Relaxed structures from a DFT study of S substituting for Al at the coincidence interface of NiAl(110) with Si-terminated 3C-SiC(111)

They can include metastable forms and reference structures, such as a clean host or a free molecule. Learned potentials proposed many of the starting structures, and made any amorphous part.

A periodic cell (Al63Ni64S), relaxed in r2SCAN:
128
Lattice="11.455 0 0 0 11.455 0 0 0 11.455" pbc="T T T"
Ni 0.011 0.001 0.012
Ni 2.833 0.027 0.035
Ni 5.736 0 0.005
Ni 0.018 2.845 0.019
Ni 2.836 2.833 0.029
Ni 5.736 2.857 0.002
Ni 0.003 5.73 0.004
Ni 5.721 5.717 0.002
Ni 8.592 5.723 0
Ni 0.001 8.582 0.003
Ni 5.721 8.593 0.001
Ni 8.591 8.587 -0.001
S 1.278 1.4 1.265
Al 7.153 1.429 1.437
Al 9.951 1.428 1.436
Al 1.445 4.341 1.449
Al 4.294 4.288 1.434
Al 7.16 4.296 1.432
Al 10.024 4.292 1.434
Al 1.435 7.154 1.437
Al 4.302 7.155 1.433
Al 7.161 7.155 1.433
Al 10.02 7.155 1.432
Al 1.444 9.961 1.446
Al 4.293 10.023 1.433
Al 7.16 10.015 1.433
Al 10.022 10.018 1.434
Al 4.329 1.432 1.458
Ni 0.035 0.028 2.834
Ni 0.022 2.837 2.841
Ni 2.895 2.894 2.898
Ni 5.743 2.872 2.876
Ni 8.58 2.866 2.872
Ni 2.877 5.74 2.878
Ni 5.731 5.724 2.866
Ni 8.596 5.721 2.867
Ni 11.45 5.731 2.87
Ni 2.877 8.57 2.878
Ni 5.73 8.587 2.865
Ni 8.596 8.59 2.867
Ni 11.449 8.58 2.869
Ni 2.885 11.429 2.886
Ni 5.739 11.442 2.874
Ni 8.581 11.445 2.872
Al 1.455 1.432 4.329
Al 4.296 1.429 4.298
Al 7.162 1.428 4.303
Al 10.03 1.428 4.293
Al 1.432 4.288 4.296
Al 4.302 4.297 4.304
Al 7.164 4.298 4.305
Al 10.035 4.279 4.288
Al 1.432 7.156 4.303
Al 4.307 7.156 4.308
Al 7.164 7.156 4.299
Al 10.021 7.156 4.301
Al 1.433 10.023 4.295
Al 4.298 10.017 4.3
Al 7.163 10.014 4.303
Al 10.037 10.033 4.287
Ni 0.003 -0.001 5.738
Ni 0 2.858 5.739
Ni 2.874 2.871 5.743
Ni 5.729 2.859 5.73
Ni 8.597 2.86 5.727
Ni 0 5.718 5.723
Ni 2.865 5.724 5.732
Ni 5.735 5.728 5.737
Ni 8.595 5.723 5.732
Ni -0.001 8.594 5.723
Ni 2.864 8.587 5.731
Ni 5.734 8.585 5.736
Ni 8.596 8.589 5.731
Ni 2.872 11.443 5.741
Ni 5.726 11.45 5.727
Ni 8.597 11.451 5.725
Al 1.435 1.429 7.153
Al 4.301 1.428 7.163
Al 7.161 1.427 7.162
Al 10.02 1.427 7.161
Al 1.431 4.296 7.162
Al 4.304 4.298 7.165
Al 7.161 4.29 7.164
Al 10.022 4.294 7.16
Al 1.431 7.155 7.162
Al 4.297 7.156 7.165
Al 7.163 7.156 7.165
Al 10.027 7.156 7.16
Al 1.432 10.015 7.161
Al 4.301 10.014 7.164
Al 7.16 10.021 7.162
Al 10.023 10.018 7.159
Ni 2.87 2.867 8.58
Ni 5.726 2.86 8.599
Ni 8.592 2.863 8.594
Ni 11.45 2.863 8.587
Ni 2.866 5.72 8.598
Ni 5.73 5.723 8.597
Ni 8.593 5.725 8.595
Ni 11.453 5.723 8.594
Ni 2.866 8.589 8.597
Ni 5.73 8.589 8.598
Ni 8.592 8.586 8.594
Ni 11.452 8.587 8.593
Ni 2.87 11.445 8.581
Ni 8.59 11.447 8.591
Ni 11.451 11.447 8.587
Ni 5.724 11.45 8.598
Al 1.434 1.428 9.95
Al 4.291 1.427 10.031
Al 7.159 1.427 10.022
Al 10.016 1.428 10.017
Al 1.432 4.292 10.025
Al 4.285 4.279 10.037
Al 7.158 4.293 10.024
Al 10.03 4.288 10.031
Al 1.431 7.155 10.021
Al 4.299 7.155 10.023
Al 7.158 7.155 10.028
Al 10.024 7.155 10.025
Al 1.433 10.017 10.022
Al 4.285 10.033 10.038
Al 7.158 10.018 10.024
Al 10.027 10.021 10.028
Ni 8.586 2.864 11.451
Ni 2.867 5.731 11.452
Ni 2.867 8.58 11.451
Ni 8.586 11.447 11.452

A periodic cell (Al59C56Ni60SSi56), relaxed in r2SCAN with the first 48 atoms held:
232
Lattice="0 8.0993 0 -14.3177 0 0 -0.8607 0.5559 22.5271" pbc="T T T"
Ni -14.124 4.299 0.047
Ni -2.781 4.528 0.047
Al -9.763 6.338 0.011
Al -7.002 6.496 0.005
Ni -11.021 0.296 0.065
Ni -5.818 0.423 0.099
Ni -11.247 4.211 0.06
Ni -5.642 4.622 0.052
Ni -8.423 0.362 0.175
Si -0.983 2.911 19.941
Si -4.018 3.498 19.939
Si -2.995 0.574 19.981
Si -6.059 1.154 20.046
Si -12.248 2.318 19.992
Si -7.07 4.089 19.998
Si -10.185 4.643 19.998
Si -13.252 5.197 19.985
Si -1.98 5.768 19.963
Si -5.034 6.35 19.972
Si -8.126 6.944 19.963
Si -11.228 7.547 19.997
Si -14.271 8.115 19.969
Si -9.154 1.729 20.083
C -5.705 2.917 20.533
C -12.92 6.954 20.512
C -13.958 1.771 20.632
C -2.678 2.324 20.575
C -11.867 4.051 20.627
C -14.94 4.632 20.563
C -3.672 5.217 20.558
C -6.752 5.821 20.614
C -9.829 6.373 20.64
C -1.64 7.537 20.566
C -7.776 0.564 20.729
C -10.888 1.192 20.685
C -8.787 3.513 20.653
C -4.682 8.102 20.661
Ni -14.864 0.825 22.399
Ni -3.714 1.017 22.411
Al -13.605 2.851 22.443
Al -10.721 2.905 22.385
Al -2.242 3.004 22.447
Ni -9.293 4.966 22.406
Al -13.447 6.874 22.447
Al -7.948 3.015 22.503
Al -5.167 3.062 22.468
Al -2.092 6.977 22.46
Al -5.022 7.127 22.519
Al -1.279 0.373 1.844
Al -12.695 0.328 1.908
Al -4.177 0.419 1.943
Ni -14.183 2.367 1.926
Ni -5.643 2.448 1.937
Ni -2.777 2.423 1.885
Ni -14.106 6.418 1.861
Ni -11.24 6.395 1.929
Ni -2.696 6.465 1.935
Ni -11.27 2.327 1.976
Ni -8.465 2.384 1.974
Al -12.702 4.372 1.978
Al -9.838 4.384 1.987
Al -7.042 4.439 1.991
Al -1.283 4.419 1.958
Al -4.177 4.458 1.989
Ni -8.418 6.455 2.032
Ni -5.594 6.501 2.022
Al -9.842 0.347 2.092
Al -7.032 0.398 2.108
Ni -14.167 0.388 3.892
Ni -2.703 0.351 3.906
Al -1.244 6.451 3.944
Ni -11.323 0.375 4.01
Ni -5.559 0.351 4.024
Al -12.738 2.38 3.978
Al -9.861 2.389 4.039
Al -6.998 2.403 4.041
Al -4.152 2.395 3.994
Al -1.309 2.383 3.954
Ni -14.16 4.399 3.968
Ni -11.295 4.398 3.999
Ni -8.437 4.424 4.01
Ni -5.583 4.439 3.989
Ni -2.711 4.433 3.979
Al -12.734 6.437 3.967
Al -9.881 6.43 4.037
Al -4.127 6.451 3.994
Ni -8.433 0.362 4.106
Al -7.004 6.44 4.051
Al -1.268 0.367 5.943
Al -12.764 0.368 5.999
Al -9.891 0.366 6.048
Al -4.111 0.362 5.991
Ni -14.181 2.404 5.995
Ni -11.317 2.381 6.037
Al -12.737 4.419 6.006
Al -9.872 4.412 6.047
Al -6.996 4.396 6.046
Al -4.146 4.399 5.991
Al -1.271 4.411 5.964
Ni -14.159 6.425 6.023
Ni -11.337 6.441 6.028
Ni -5.56 6.43 6.044
Ni -2.676 6.421 5.997
Al -6.974 0.361 6.066
Ni -8.418 2.363 6.07
Ni -5.554 2.368 6.094
Ni -2.716 2.401 6.051
Ni -8.433 6.448 6.052
Ni -2.673 0.284 7.959
Ni -14.197 0.441 8.009
Ni -11.322 0.421 8.038
Ni -8.429 0.352 8.041
Al -12.778 2.426 8.034
Ni -14.21 4.407 7.998
Ni -11.361 4.429 8.02
Ni -8.405 4.412 8.032
Ni -2.685 4.442 7.951
Al -4.086 6.41 8.018
Al -9.894 6.46 8.035
Ni -5.514 0.304 8.055
Al -4.097 2.348 8.138
Al -9.861 2.416 8.075
Al -6.975 2.372 8.146
Al -1.331 2.389 8.058
Ni -5.519 4.392 8.05
Al -6.993 6.412 8.082
Al -12.769 6.494 8.088
Al -1.221 6.451 8.062
Al -4.065 0.293 10.033
Al -1.303 0.394 10.015
Al -12.757 0.479 10.017
Al -6.962 4.419 10.027
Al -4.094 4.362 10.012
Al -1.344 4.396 10.013
Al -12.858 4.531 10.01
Ni -5.427 6.39 10.02
Al -6.988 0.292 10.062
Al -9.882 0.436 10.052
Ni -8.475 2.303 10.147
Ni -14.292 2.487 10.065
Ni -11.443 2.549 10.079
Ni -2.604 6.356 10.062
Ni -8.459 6.482 10.077
Ni -11.319 6.656 10.127
Ni -5.509 2.231 10.241
Ni -14.166 6.577 10.314
S -10.257 4.683 10.434
Ni -2.743 2.307 10.847
Si -12.199 2.284 12.34
Si -2.065 5.79 12.34
Si -5.128 6.339 12.328
Si -6.092 1.16 12.422
Si -9.142 1.715 12.389
Si -0.94 2.86 12.371
Si -13.31 5.236 12.432
Si -8.161 6.893 12.385
Si -11.217 7.448 12.411
Si -14.273 7.997 12.412
Si -3.031 0.54 12.479
Si -4.104 3.436 12.479
Si -7.159 4.031 12.465
Si -10.217 4.614 12.611
C -10.853 1.118 13.037
C -13.914 1.684 13.004
C -2.682 2.302 13.047
C -0.683 4.616 13.025
C -3.748 5.196 13.029
C -4.743 8.074 13.044
C -7.796 0.549 13.054
C -5.79 2.881 13.109
C -8.852 3.448 13.106
C -11.93 4.033 13.069
C -6.795 5.774 13.082
C -9.848 6.347 13.121
C -12.901 6.922 13.125
C -1.671 7.495 13.07
Si -10.865 1.136 14.942
Si -13.933 1.71 14.922
Si -0.663 4.615 14.927
Si -3.728 5.197 14.931
Si -4.739 8.079 14.944
Si -7.799 0.559 14.954
Si -2.69 2.304 14.953
Si -5.771 2.879 14.992
Si -8.832 3.449 14.999
Si -11.913 4.03 14.972
Si -6.784 5.776 14.959
Si -9.843 6.357 14.995
Si -12.908 6.925 14.987
Si -1.668 7.499 14.954
C -1.323 1.15 15.549
C -2.355 4.047 15.547
C -12.565 0.575 15.578
C -4.392 1.723 15.57
C -7.467 2.297 15.612
C -10.537 2.876 15.599
C -13.612 3.455 15.555
C -5.418 4.627 15.581
C -8.479 5.199 15.601
C -11.544 5.771 15.603
C -14.617 6.351 15.57
C -3.371 6.933 15.562
C -6.434 7.516 15.582
C -9.498 8.102 15.596
Si -1.326 1.156 17.445
Si -2.345 4.055 17.439
Si -12.573 0.579 17.468
Si -4.39 1.729 17.471
Si -7.455 2.305 17.513
Si -10.526 2.884 17.5
Si -13.602 3.469 17.452
Si -5.407 4.63 17.466
Si -8.472 5.199 17.484
Si -11.545 5.776 17.488
Si -14.612 6.358 17.463
Si -3.362 6.94 17.456
Si -6.425 7.524 17.471
Si -9.499 8.108 17.488
C -3.023 0.583 18.079
C -6.089 1.149 18.125
C -12.236 2.318 18.103
C -0.984 2.898 18.055
C -4.035 3.478 18.051
C -7.106 4.058 18.102
C -10.17 4.628 18.11
C -13.243 5.199 18.078
C -1.993 5.793 18.062
C -5.061 6.378 18.083
C -8.13 6.954 18.093
C -11.193 7.531 18.104
C -14.276 8.117 18.071
C -9.157 1.737 18.162

A periodic cell (Al59C56Ni60SSi56), relaxed in r2SCAN with the first 48 atoms held:
232
Lattice="0 8.0993 0 -14.3177 0 0 -0.8607 0.5559 22.5271" pbc="T T T"
Ni -14.124 4.299 0.047
Ni -2.781 4.528 0.047
Al -9.763 6.338 0.011
Al -7.002 6.496 0.005
Ni -11.021 0.296 0.065
Ni -5.818 0.423 0.099
Ni -11.247 4.211 0.06
Ni -5.642 4.622 0.052
Ni -8.423 0.362 0.175
Si -0.983 2.911 19.941
Si -4.018 3.498 19.939
Si -2.995 0.574 19.981
Si -6.059 1.154 20.046
Si -12.248 2.318 19.992
Si -7.07 4.089 19.998
Si -10.185 4.643 19.998
Si -13.252 5.197 19.985
Si -1.98 5.768 19.963
Si -5.034 6.35 19.972
Si -8.126 6.944 19.963
Si -11.228 7.547 19.997
Si -14.271 8.115 19.969
Si -9.154 1.729 20.083
C -5.705 2.917 20.533
C -12.92 6.954 20.512
C -13.958 1.771 20.632
C -2.678 2.324 20.575
C -11.867 4.051 20.627
C -14.94 4.632 20.563
C -3.672 5.217 20.558
C -6.752 5.821 20.614
C -9.829 6.373 20.64
C -1.64 7.537 20.566
C -7.776 0.564 20.729
C -10.888 1.192 20.685
C -8.787 3.513 20.653
C -4.682 8.102 20.661
Ni -14.864 0.825 22.399
Ni -3.714 1.017 22.411
Al -13.605 2.851 22.443
Al -10.721 2.905 22.385
Al -2.242 3.004 22.447
Ni -9.293 4.966 22.406
Al -13.447 6.874 22.447
Al -7.948 3.015 22.503
Al -5.167 3.062 22.468
Al -2.092 6.977 22.46
Al -5.022 7.127 22.519
Al -1.277 0.365 1.84
Al -12.689 0.316 1.908
Al -4.178 0.408 1.944
Ni -14.179 2.357 1.923
Ni -5.645 2.437 1.939
Ni -2.778 2.416 1.882
Ni -14.104 6.41 1.865
Ni -11.239 6.381 1.931
Ni -2.694 6.456 1.933
Ni -11.269 2.315 1.97
Ni -8.465 2.368 1.981
Al -12.699 4.362 1.978
Al -9.837 4.371 1.989
Al -7.046 4.427 1.993
Al -4.178 4.449 1.987
Al -1.28 4.409 1.955
Ni -8.42 6.438 2.032
Ni -5.598 6.49 2.027
Al -9.845 0.33 2.093
Al -7.035 0.382 2.111
Ni -2.696 0.325 3.9
Ni -14.165 0.361 3.885
Al -1.307 2.358 3.947
Al -1.24 6.427 3.943
Ni -5.562 0.33 4.029
Ni -11.316 0.359 4.018
Al -12.738 2.356 3.976
Al -9.863 2.368 4.042
Al -7.007 2.378 4.045
Al -4.143 2.371 3.984
Ni -14.154 4.378 3.965
Ni -11.295 4.369 3.995
Ni -8.442 4.393 4.016
Ni -5.587 4.411 3.99
Ni -2.704 4.411 3.97
Al -12.721 6.415 3.98
Al -9.886 6.404 4.049
Al -4.124 6.429 3.986
Ni -8.446 0.341 4.109
Al -7.018 6.417 4.062
Al -1.271 0.326 5.939
Al -12.769 0.327 5.995
Al -4.103 0.326 5.985
Ni -14.192 2.363 5.983
Ni -11.319 2.354 6.034
Al -12.731 4.385 6.005
Al -4.135 4.366 5.979
Al -1.265 4.373 5.953
Ni -14.162 6.386 6.022
Ni -5.541 6.399 6.017
Ni -2.677 6.379 5.995
Al -9.894 0.332 6.067
Al -6.972 0.33 6.067
Ni -8.427 2.339 6.088
Ni -5.537 2.341 6.053
Ni -2.708 2.362 6.052
Al -9.871 4.385 6.063
Al -7.007 4.371 6.052
Ni -11.321 6.413 6.086
Ni -8.455 6.433 6.082
Ni -2.666 4.391 7.939
Ni -2.678 0.219 7.968
Ni -5.483 0.279 8.044
Ni -14.219 0.362 8.005
Ni -11.351 0.36 8.039
Al -12.805 2.355 8.008
Ni -14.205 4.347 7.984
Ni -5.494 4.342 7.983
Al -4.097 6.349 8.028
Al -6.949 6.376 8.034
Ni -8.411 0.327 8.071
Al -9.916 2.346 8.073
Al -6.935 2.32 8.107
Al -4.091 2.307 8.127
Al -1.333 2.328 8.073
Ni -11.354 4.371 8.08
Ni -8.438 4.356 8.086
Al -12.769 6.418 8.1
Al -9.893 6.399 8.123
Al -1.224 6.386 8.059
Al -12.791 0.349 10.012
Al -1.304 0.309 10.032
Ni -11.518 2.358 10.031
Al -4.076 4.301 9.972
Al -1.32 4.333 10.01
Al -12.825 4.407 10.014
Ni -5.447 6.331 10.045
Al -4.062 8.324 10.04
Al -9.869 0.297 10.064
Al -6.964 0.257 10.059
Ni -8.53 2.253 10.06
Ni -14.281 2.4 10.079
Al -9.991 4.364 10.08
Ni -2.601 6.29 10.057
Ni -8.321 6.381 10.083
Ni -5.477 2.15 10.211
Ni -11.349 6.532 10.181
Ni -14.131 6.45 10.31
S -7.464 4.257 10.427
Ni -2.718 2.263 10.848
Si -12.203 2.298 12.319
Si -2.058 5.791 12.335
Si -5.112 6.35 12.34
Si -6.09 1.167 12.404
Si -9.138 1.739 12.373
Si -0.94 2.862 12.378
Si -13.3 5.242 12.426
Si -8.168 6.919 12.396
Si -11.205 7.448 12.414
Si -14.269 8.01 12.422
Si -3.026 0.547 12.486
Si -4.098 3.455 12.454
Si -10.224 4.63 12.502
Si -7.19 4.073 12.605
C -10.852 1.133 13.019
C -13.913 1.692 13.007
C -2.687 2.313 13.045
C -0.68 4.621 13.022
C -3.74 5.205 13.035
C -4.741 8.088 13.048
C -7.792 0.569 13.051
C -5.8 2.906 13.077
C -8.859 3.456 13.136
C -11.935 4.041 13.058
C -6.793 5.8 13.093
C -9.84 6.356 13.124
C -12.899 6.931 13.123
C -1.667 7.498 13.068
Si -10.866 1.146 14.932
Si -13.931 1.718 14.923
Si -0.659 4.619 14.926
Si -3.723 5.203 14.933
Si -4.739 8.087 14.945
Si -7.801 0.572 14.952
Si -2.689 2.312 14.951
Si -5.775 2.889 14.988
Si -8.845 3.456 15.01
Si -11.912 4.039 14.955
Si -6.784 5.794 14.976
Si -9.843 6.361 14.989
Si -12.907 6.931 14.986
Si -1.665 7.504 14.954
C -1.324 1.156 15.547
C -2.353 4.053 15.548
C -12.564 0.581 15.575
C -4.395 1.734 15.563
C -7.466 2.306 15.614
C -10.544 2.883 15.601
C -13.61 3.462 15.554
C -5.417 4.636 15.579
C -8.479 5.207 15.607
C -11.543 5.777 15.599
C -14.616 6.355 15.57
C -3.37 6.941 15.563
C -6.434 7.53 15.586
C -9.498 8.111 15.592
Si -1.325 1.16 17.444
Si -13.601 3.473 17.45
Si -2.344 4.059 17.439
Si -12.572 0.583 17.466
Si -4.391 1.735 17.469
Si -7.454 2.309 17.514
Si -10.529 2.888 17.5
Si -5.407 4.634 17.467
Si -8.473 5.204 17.487
Si -11.545 5.779 17.484
Si -14.611 6.361 17.462
Si -3.361 6.945 17.456
Si -6.426 7.531 17.475
Si -9.5 8.114 17.484
C -3.024 0.588 18.078
C -6.088 1.154 18.127
C -12.237 2.321 18.104
C -0.983 2.901 18.055
C -4.035 3.482 18.051
C -7.106 4.062 18.102
C -10.171 4.631 18.11
C -13.242 5.202 18.078
C -1.993 5.796 18.062
C -5.061 6.382 18.082
C -8.131 6.959 18.093
C -11.193 7.534 18.103
C -14.276 8.12 18.07
C -9.158 1.741 18.161

A periodic cell (Al59C56Ni60SSi56), relaxed in r2SCAN with the first 48 atoms held:
232
Lattice="0 8.0993 0 -14.3177 0 0 -0.8607 0.5559 22.5271" pbc="T T T"
Ni -14.124 4.299 0.047
Ni -2.781 4.528 0.047
Al -9.763 6.338 0.011
Al -7.002 6.496 0.005
Ni -11.021 0.296 0.065
Ni -5.818 0.423 0.099
Ni -11.247 4.211 0.06
Ni -5.642 4.622 0.052
Ni -8.423 0.362 0.175
Si -0.983 2.911 19.941
Si -4.018 3.498 19.939
Si -2.995 0.574 19.981
Si -6.059 1.154 20.046
Si -12.248 2.318 19.992
Si -7.07 4.089 19.998
Si -10.185 4.643 19.998
Si -13.252 5.197 19.985
Si -1.98 5.768 19.963
Si -5.034 6.35 19.972
Si -8.126 6.944 19.963
Si -11.228 7.547 19.997
Si -14.271 8.115 19.969
Si -9.154 1.729 20.083
C -5.705 2.917 20.533
C -12.92 6.954 20.512
C -13.958 1.771 20.632
C -2.678 2.324 20.575
C -11.867 4.051 20.627
C -14.94 4.632 20.563
C -3.672 5.217 20.558
C -6.752 5.821 20.614
C -9.829 6.373 20.64
C -1.64 7.537 20.566
C -7.776 0.564 20.729
C -10.888 1.192 20.685
C -8.787 3.513 20.653
C -4.682 8.102 20.661
Ni -14.864 0.825 22.399
Ni -3.714 1.017 22.411
Al -13.605 2.851 22.443
Al -10.721 2.905 22.385
Al -2.242 3.004 22.447
Ni -9.293 4.966 22.406
Al -13.447 6.874 22.447
Al -7.948 3.015 22.503
Al -5.167 3.062 22.468
Al -2.092 6.977 22.46
Al -5.022 7.127 22.519
Al -1.264 0.396 1.839
Al -12.685 0.353 1.91
Al -4.173 0.446 1.939
Ni -14.17 2.391 1.931
Ni -2.768 2.449 1.89
Ni -5.637 2.476 1.935
Ni -14.094 6.442 1.858
Ni -11.234 6.417 1.929
Ni -2.688 6.494 1.937
Ni -11.263 2.35 1.969
Ni -8.46 2.41 1.965
Al -12.696 4.403 1.977
Al -9.828 4.411 1.98
Al -7.032 4.468 1.996
Al -4.174 4.489 1.992
Al -1.27 4.45 1.955
Ni -8.41 6.483 2.025
Ni -5.588 6.529 2.02
Al -9.837 0.377 2.083
Al -7.024 0.431 2.105
Ni -2.683 0.435 3.891
Ni -14.148 0.455 3.899
Al -1.283 2.454 3.944
Al -1.234 6.52 3.947
Ni -5.543 0.415 4.028
Ni -11.289 0.451 4.012
Al -12.713 2.452 3.973
Al -9.838 2.463 4.032
Al -6.992 2.473 4.035
Al -4.147 2.466 3.986
Ni -14.146 4.472 3.977
Ni -11.272 4.467 3.982
Ni -8.431 4.49 3.999
Ni -5.563 4.513 4.014
Ni -2.687 4.489 3.971
Al -12.707 6.507 3.968
Al -9.866 6.498 4.036
Al -7.004 6.509 4.043
Al -4.098 6.52 3.989
Ni -8.432 0.43 4.086
Al -12.735 0.476 5.975
Al -9.851 0.486 6.048
Al -6.965 0.476 6.028
Al -4.071 0.47 5.987
Al -1.261 0.467 5.956
Ni -14.155 2.513 5.972
Ni -11.275 2.501 6.027
Ni -2.683 2.509 5.991
Al -12.697 4.535 5.995
Al -9.845 4.526 6.036
Al -6.996 4.515 6.029
Al -4.101 4.509 6.006
Al -1.259 4.524 5.993
Ni -14.14 6.538 6.008
Ni -5.534 6.536 6.004
Ni -2.656 6.524 6.001
Ni -8.392 2.481 6.096
Ni -5.545 2.491 6.079
Ni -11.293 6.575 6.054
Ni -8.426 6.568 6.068
Ni -5.522 0.461 7.939
Ni -8.356 0.522 8.041
Ni -2.658 0.481 8.004
Ni -14.145 0.553 7.967
Ni -11.298 0.551 7.994
Al -1.245 2.537 7.991
Al -12.722 2.556 8.001
Ni -14.136 4.544 7.979
Ni -5.534 4.577 7.975
Al -4.09 6.562 8.007
Al -1.198 6.569 8.047
Al -4.118 2.501 8.088
Al -9.838 2.552 8.096
Ni -2.693 4.535 8.076
Ni -11.281 4.572 8.058
Ni -8.4 4.574 8.075
Al -12.725 6.603 8.08
Al -9.854 6.608 8.079
Al -6.938 6.597 8.051
Al -6.914 2.549 8.202
Al -9.829 0.543 10.035
Al -1.047 0.482 9.996
Al -12.671 0.553 9.994
Al -6.851 0.568 10.043
Ni -14.168 2.606 10.022
Ni -2.507 2.607 10.036
Al -4.182 4.487 10.046
Al -12.705 4.621 10.005
Al -1.189 4.613 10.039
Al -6.99 4.704 10.022
Ni -2.631 6.466 10.04
Ni -8.354 6.716 10.038
Ni -11.42 2.555 10.052
Al -9.853 4.64 10.052
Ni -5.425 6.588 10.05
Ni -11.268 6.741 10.124
Ni -8.511 2.499 10.172
Ni -14.015 6.649 10.332
S -3.324 0.469 10.465
Ni -5.979 2.779 10.975
Si -12.225 2.277 12.324
Si -0.989 2.821 12.309
Si -9.159 1.704 12.405
Si -4.076 3.397 12.436
Si -13.324 5.213 12.432
Si -2.09 5.76 12.36
Si -5.154 6.291 12.354
Si -8.207 6.864 12.362
Si -11.233 7.423 12.4
Si -14.295 7.978 12.431
Si -6.144 1.047 12.516
Si -7.198 3.977 12.527
Si -10.228 4.59 12.487
Si -3.077 0.5 12.615
C -10.878 1.101 13.023
C -13.941 1.667 12.991
C -2.702 2.258 13.049
C -11.946 4.016 13.048
C -0.706 4.58 13.01
C -3.768 5.152 13.039
C -7.843 0.503 13.086
C -5.785 2.819 13.091
C -8.874 3.419 13.133
C -6.829 5.731 13.071
C -9.871 6.319 13.116
C -12.921 6.901 13.129
C -1.696 7.461 13.092
C -4.772 8.012 13.106
Si -10.885 1.118 14.936
Si -13.949 1.693 14.912
Si -0.674 4.587 14.918
Si -3.743 5.165 14.937
Si -7.832 0.53 14.974
Si -2.702 2.281 14.956
Si -5.782 2.846 14.991
Si -8.855 3.429 15.008
Si -11.922 4.015 14.951
Si -6.81 5.745 14.961
Si -9.864 6.332 14.983
Si -12.922 6.905 14.988
Si -1.678 7.468 14.974
Si -4.767 8.039 14.989
C -13.622 3.436 15.547
C -12.583 0.557 15.574
C -1.334 1.126 15.553
C -4.409 1.696 15.579
C -7.478 2.274 15.612
C -10.556 2.857 15.598
C -2.366 4.024 15.551
C -5.437 4.597 15.573
C -8.499 5.178 15.606
C -11.559 5.752 15.6
C -14.628 6.323 15.575
C -3.385 6.902 15.578
C -6.462 7.485 15.597
C -9.525 8.079 15.603
Si -1.331 1.143 17.446
Si -13.608 3.457 17.446
Si -2.351 4.042 17.44
Si -12.582 0.568 17.466
Si -4.4 1.716 17.478
Si -7.463 2.292 17.514
Si -10.538 2.872 17.498
Si -5.418 4.613 17.466
Si -8.485 5.187 17.486
Si -11.554 5.763 17.484
Si -14.618 6.342 17.466
Si -3.369 6.923 17.466
Si -6.441 7.506 17.482
Si -9.515 8.096 17.489
C -3.029 0.571 18.081
C -6.098 1.135 18.129
C -12.244 2.307 18.103
C -0.989 2.886 18.055
C -4.042 3.467 18.052
C -7.115 4.047 18.102
C -10.18 4.617 18.111
C -13.249 5.186 18.079
C -1.999 5.779 18.067
C -5.071 6.363 18.084
C -8.143 6.942 18.097
C -11.204 7.52 18.105
C -14.283 8.104 18.071
C -9.166 1.727 18.16
